Relaxed structures: I4/mmm ZrH2(101) on Fm-3m TaN(100)

8 cells of ZrH2(101) on 9 of TaN(100), with [1-1-1] along [01-3]; the film is strained by +4.8% and +4.1% in the plane and −3.5% along its normal. The learned potential PET-MAD placed the film on the substrate, for up to three pairs of terminations. DFT then relaxed up to 6 Å on each side of the interface, with the rest of the substrate held and the rest of the film rigid, and the same atoms of each slab alone.

The interface (64 H, 54 N, 54 Ta and 32 Zr atoms), relaxed in r2SCAN+rVV10:
204
Lattice="3.1032 6.2063 0 -12.4126 3.1032 0 0 0 35.84" pbc="T T F"
N -9.587 3.003 6.685
N -6.484 3.003 6.685
N -3.381 3.003 6.685
N -0.277 3.003 6.685
N -9.587 6.106 6.685
N -6.484 6.106 6.685
N -3.381 6.106 6.685
N -0.277 6.106 6.685
N 2.826 6.106 6.685
Ta -4.934 1.448 7.046
Ta -1.831 1.448 7.046
Ta -11.14 4.551 7.046
Ta -8.037 4.551 7.046
Ta -4.934 4.551 7.046
Ta -1.831 4.551 7.046
Ta 1.272 4.551 7.046
Ta -8.037 7.654 7.046
Ta -4.934 7.654 7.046
Ta -9.547 3.025 8.972
Ta -6.444 3.025 8.972
Ta -3.341 3.025 8.972
Ta -0.238 3.025 8.972
Ta -9.547 6.128 8.972
Ta -6.444 6.128 8.972
Ta -3.341 6.128 8.972
Ta -0.238 6.128 8.972
Ta 2.865 6.128 8.972
N -4.892 1.476 9.223
N -1.789 1.476 9.223
N -11.098 4.58 9.223
N -7.995 4.58 9.223
N -4.892 4.579 9.223
N -1.789 4.579 9.223
N 1.314 4.579 9.223
N -7.995 7.683 9.223
N -4.892 7.683 9.223
N -9.61 3.011 11.226
N -6.507 3.011 11.226
N -3.404 3.011 11.226
N -0.301 3.011 11.226
N -9.61 6.114 11.226
N -6.507 6.114 11.226
N -3.404 6.114 11.226
N -0.301 6.114 11.226
N 2.802 6.114 11.226
Ta -4.947 1.462 11.438
Ta -1.844 1.462 11.438
Ta -11.154 4.565 11.438
Ta -8.05 4.565 11.438
Ta -4.947 4.565 11.438
Ta -1.844 4.565 11.438
Ta 1.259 4.565 11.438
Ta -8.05 7.668 11.438
Ta -4.947 7.668 11.438
Ta -0.023 0.142 13.417
Ta -9.339 3.234 13.42
Ta -6.235 3.234 13.415
Ta -3.122 3.224 13.415
Ta -0.019 3.247 13.401
Ta -9.358 6.373 13.413
Ta -6.244 6.376 13.397
Ta -3.124 6.353 13.41
Ta -0.021 6.365 13.415
N -7.801 4.8 13.633
N -4.688 4.794 13.622
N -4.678 1.673 13.736
N -1.575 1.69 13.741
N -10.892 4.789 13.707
N -1.586 4.794 13.69
N 1.506 4.799 13.735
N -4.695 7.889 13.729
N -7.807 7.899 13.75
N -6.269 3.079 15.626
N -0.115 3.225 15.628
N -0.102 0.098 15.685
N -9.394 3.24 15.691
N -3.249 3.234 15.68
N -9.359 6.229 15.665
N -3.223 6.238 15.671
N -6.291 6.331 15.661
N -0.02 6.294 15.69
Ta -7.752 4.681 15.837
Ta -4.889 4.71 15.793
Ta -1.632 4.742 15.895
Ta 1.477 4.71 15.95
Ta -11.033 4.759 15.91
Ta -4.731 1.572 15.97
Ta -1.658 1.676 15.953
Ta -7.863 7.835 15.968
Ta -4.745 7.848 15.957
N -4.699 4.799 17.838
Ta -0.089 0.035 17.942
Ta -9.407 3.109 17.928
Ta -3.012 3.122 17.905
Ta 0.022 3.142 17.898
Ta -6.305 3.233 17.886
N -7.89 4.807 17.941
Ta -9.455 6.421 17.92
Ta -6.334 6.396 17.924
Ta -3.158 6.455 17.93
Ta -0.261 6.268 17.967
N -10.819 4.708 18.133
N -1.712 4.74 18.115
N -1.555 1.563 18.196
N -4.692 1.795 18.21
N 1.358 4.825 18.199
N -4.732 7.873 18.236
N -7.889 7.842 18.28
H -9.515 2.893 19.907
H -2.767 2.929 19.872
H 0.666 2.853 19.88
H -6.207 3.001 19.851
H -0.753 6.003 19.9
H 2.688 5.996 19.905
H -4.45 5.842 20.081
H -8.015 5.816 20.164
Zr -4.417 1.749 20.424
Zr -0.974 1.778 20.444
Zr 0.938 4.781 20.441
Zr -4.68 7.83 20.445
Zr -9.848 4.892 20.517
Zr -2.59 4.931 20.481
Zr -8.081 7.777 20.487
Zr -6.218 4.913 20.699
H -2.573 0.673 21.142
H -11.518 3.807 21.135
H -4.42 3.828 21.14
H -0.901 3.81 21.113
H -7.996 3.795 21.151
H -9.831 6.853 21.206
H -2.909 6.887 21.2
H -6.355 6.881 21.256
H -4.4 1.673 22.576
H -0.921 1.673 22.56
H -9.841 4.77 22.585
H -2.835 4.787 22.567
H 0.671 4.766 22.569
H -8.264 7.856 22.611
H -4.779 7.87 22.6
H -6.342 4.767 22.697
Zr -11.549 3.701 23.209
Zr -8.058 3.693 23.239
Zr -4.537 3.712 23.239
Zr -1.058 3.725 23.202
Zr -9.982 6.814 23.241
Zr -2.987 6.822 23.243
Zr 0.492 6.818 23.205
Zr -6.472 6.819 23.275
H -9.809 2.649 23.809
H -6.299 2.643 23.816
H -2.798 2.64 23.804
H 0.665 2.639 23.805
H -8.248 5.736 23.822
H -4.733 5.739 23.828
H -1.251 5.744 23.806
H 2.224 5.746 23.803
H -11.79 3.559 25.259
H -8.299 3.559 25.259
H -4.808 3.559 25.259
H -1.316 3.559 25.259
H -10.238 6.662 25.259
H -6.747 6.662 25.259
H -3.256 6.662 25.259
H 0.235 6.662 25.259
Zr -6.536 2.498 25.858
Zr -3.045 2.498 25.858
Zr 0.446 2.498 25.858
Zr -8.476 5.602 25.858
Zr -4.985 5.602 25.858
Zr -1.494 5.602 25.858
Zr 1.997 5.602 25.858
Zr -6.924 8.705 25.858
H -4.794 1.423 26.509
H -1.303 1.423 26.509
H -10.225 4.526 26.509
H -6.734 4.526 26.509
H -3.243 4.526 26.509
H 0.248 4.526 26.509
H -8.673 7.629 26.509
H -5.182 7.629 26.509
H -6.764 2.352 27.963
H -3.273 2.352 27.963
H 0.218 2.352 27.963
H -8.704 5.455 27.963
H -5.213 5.455 27.963
H -1.722 5.455 27.963
H 1.769 5.455 27.963
H -7.152 8.558 27.963
Zr -5.02 1.276 28.486
Zr -1.529 1.276 28.486
Zr -10.451 4.379 28.486
Zr -6.96 4.379 28.486
Zr -3.469 4.379 28.486
Zr 0.022 4.379 28.486
Zr -8.899 7.482 28.486
Zr -5.408 7.482 28.486
H -12.136 3.348 29.251
H -8.645 3.348 29.251
H -5.154 3.348 29.251
H -1.663 3.348 29.251
H -10.585 6.451 29.251
H -7.093 6.451 29.251
H -3.602 6.451 29.251
H -0.111 6.451 29.251

The slab of Fm-3m TaN(100) alone (54 N and 54 Ta atoms), relaxed in r2SCAN+rVV10:
108
Lattice="3.1032 6.2063 0 -12.4126 3.1032 0 0 0 25.6" pbc="T T F"
N -9.587 3.003 7.036
N -6.484 3.003 7.036
N -3.381 3.003 7.036
N -0.277 3.003 7.036
N -9.587 6.106 7.036
N -6.484 6.106 7.036
N -3.381 6.106 7.036
N -0.277 6.106 7.036
N 2.826 6.106 7.036
Ta -4.934 1.448 7.397
Ta -1.831 1.448 7.397
Ta -11.14 4.551 7.397
Ta -8.037 4.551 7.397
Ta -4.934 4.551 7.397
Ta -1.831 4.551 7.397
Ta 1.272 4.551 7.397
Ta -8.037 7.654 7.397
Ta -4.934 7.654 7.397
Ta -9.547 3.025 9.323
Ta -6.444 3.025 9.323
Ta -3.341 3.025 9.323
Ta -0.238 3.025 9.323
Ta -9.547 6.128 9.323
Ta -6.444 6.128 9.323
Ta -3.341 6.128 9.323
Ta -0.238 6.128 9.323
Ta 2.865 6.128 9.323
N -4.892 1.476 9.574
N -1.789 1.476 9.574
N -11.098 4.58 9.574
N -7.995 4.58 9.574
N -4.892 4.579 9.574
N -1.789 4.579 9.574
N 1.314 4.579 9.574
N -7.995 7.683 9.574
N -4.892 7.683 9.574
N -9.61 3.011 11.577
N -6.507 3.011 11.577
N -3.404 3.011 11.577
N -0.301 3.011 11.577
N -9.61 6.114 11.577
N -6.507 6.114 11.577
N -3.404 6.114 11.577
N -0.301 6.114 11.577
N 2.802 6.114 11.577
Ta -4.947 1.462 11.789
Ta -1.844 1.462 11.789
Ta -11.154 4.565 11.789
Ta -8.05 4.565 11.789
Ta -4.947 4.565 11.789
Ta -1.844 4.565 11.789
Ta 1.259 4.565 11.789
Ta -8.05 7.668 11.789
Ta -4.947 7.668 11.789
Ta -9.345 6.366 13.75
Ta -3.141 6.372 13.748
Ta -0.033 0.167 13.751
Ta -9.351 3.264 13.757
Ta -6.243 3.269 13.753
Ta -3.138 3.263 13.755
Ta -0.042 3.272 13.756
Ta -6.243 6.371 13.761
Ta -0.039 6.366 13.76
N -4.698 1.71 14.038
N -1.592 1.707 14.047
N -10.906 4.819 14.038
N -7.8 4.812 14.046
N -4.693 4.813 14.039
N -1.599 4.816 14.044
N 1.513 4.813 14.041
N -7.802 7.915 14.04
N -4.697 7.92 14.046
N -0.113 0.097 16.018
N -9.443 3.161 16.032
N -6.312 3.212 16.028
N -3.237 3.155 16.023
N -0.109 3.207 16.036
N -9.439 6.271 16.014
N -6.319 6.292 16.04
N -3.229 6.29 16.011
N -0.122 6.279 16.04
Ta -4.796 1.622 16.239
Ta -1.659 1.641 16.246
Ta -10.975 4.736 16.24
Ta -7.893 4.733 16.243
Ta -4.744 4.742 16.243
Ta -1.702 4.731 16.241
Ta 1.466 4.743 16.243
Ta -7.909 7.829 16.239
Ta -4.748 7.854 16.245
Ta -0.077 0.144 18.173
Ta -9.336 3.24 18.174
Ta -3.135 3.231 18.173
Ta -6.281 3.252 18.175
Ta -0.071 3.25 18.176
Ta -9.352 6.34 18.171
Ta -6.257 6.347 18.175
Ta -3.167 6.346 18.172
Ta -0.03 6.349 18.175
N -4.715 1.694 18.527
N -10.921 4.783 18.529
N -4.714 4.776 18.548
N -7.815 7.914 18.535
N -1.606 1.692 18.594
N -7.813 4.807 18.581
N -1.607 4.812 18.556
N 1.493 4.771 18.565
N -4.711 7.88 18.583

The strained slab of I4/mmm ZrH2(101) alone (64 H and 32 Zr atoms), relaxed in r2SCAN+rVV10:
96
Lattice="3.1032 6.2063 0 -12.4126 3.1032 0 0 0 22.4" pbc="T T F"
H -9.376 2.794 6.477
H -5.885 2.793 6.477
H -2.395 2.793 6.477
H 1.097 2.793 6.477
H -7.825 5.897 6.477
H -4.334 5.896 6.477
H -0.843 5.896 6.478
H 2.648 5.897 6.477
Zr -4.079 1.758 7.267
Zr -0.588 1.759 7.266
Zr -9.509 4.863 7.267
Zr -6.017 4.863 7.267
Zr -2.527 4.861 7.266
Zr 0.964 4.862 7.266
Zr -7.957 7.966 7.266
Zr -4.466 7.965 7.267
H -2.342 0.683 7.776
H -11.264 3.787 7.776
H -7.773 3.787 7.776
H -4.282 3.786 7.776
H -0.791 3.786 7.776
H -9.712 6.89 7.776
H -6.221 6.89 7.776
H -2.73 6.889 7.776
H -4.33 1.612 9.248
H -0.839 1.613 9.247
H -9.761 4.716 9.248
H -6.27 4.716 9.248
H -2.778 4.716 9.248
H 0.713 4.716 9.248
H -8.209 7.82 9.248
H -4.718 7.819 9.248
Zr -11.521 3.637 9.883
Zr -8.03 3.637 9.883
Zr -4.54 3.636 9.883
Zr -1.048 3.637 9.883
Zr -9.97 6.74 9.883
Zr -6.479 6.74 9.883
Zr -2.988 6.739 9.883
Zr 0.503 6.74 9.883
H -9.764 2.575 10.473
H -6.273 2.575 10.473
H -2.782 2.575 10.473
H 0.709 2.575 10.473
H -8.213 5.678 10.473
H -4.722 5.678 10.473
H -1.231 5.678 10.473
H 2.26 5.678 10.473
H -11.769 3.498 11.906
H -8.278 3.498 11.906
H -4.787 3.498 11.906
H -1.296 3.498 11.906
H -10.217 6.601 11.906
H -6.726 6.601 11.906
H -3.235 6.601 11.906
H 0.256 6.601 11.906
Zr -6.515 2.437 12.505
Zr -3.024 2.437 12.505
Zr 0.467 2.437 12.505
Zr -8.455 5.54 12.505
Zr -4.964 5.54 12.505
Zr -1.473 5.54 12.505
Zr 2.018 5.54 12.505
Zr -6.903 8.644 12.505
H -4.773 1.362 13.156
H -1.282 1.362 13.156
H -10.204 4.465 13.156
H -6.713 4.465 13.156
H -3.222 4.465 13.156
H 0.269 4.465 13.156
H -8.652 7.568 13.156
H -5.161 7.568 13.156
H -6.743 2.29 14.61
H -3.252 2.29 14.61
H 0.239 2.29 14.61
H -8.683 5.394 14.61
H -5.192 5.393 14.61
H -1.701 5.393 14.61
H 1.79 5.393 14.61
H -7.131 8.497 14.61
Zr -1.508 1.215 15.133
Zr -10.43 4.318 15.133
Zr -6.939 4.318 15.133
Zr -3.448 4.318 15.133
Zr 0.043 4.318 15.133
Zr -8.878 7.421 15.133
Zr -5.387 7.421 15.133
Zr -1.896 7.421 15.133
H -12.115 3.286 15.898
H -8.624 3.286 15.898
H -5.133 3.286 15.898
H -1.642 3.286 15.898
H -10.564 6.389 15.898
H -7.073 6.389 15.898
H -3.582 6.389 15.898
H -0.09 6.389 15.898
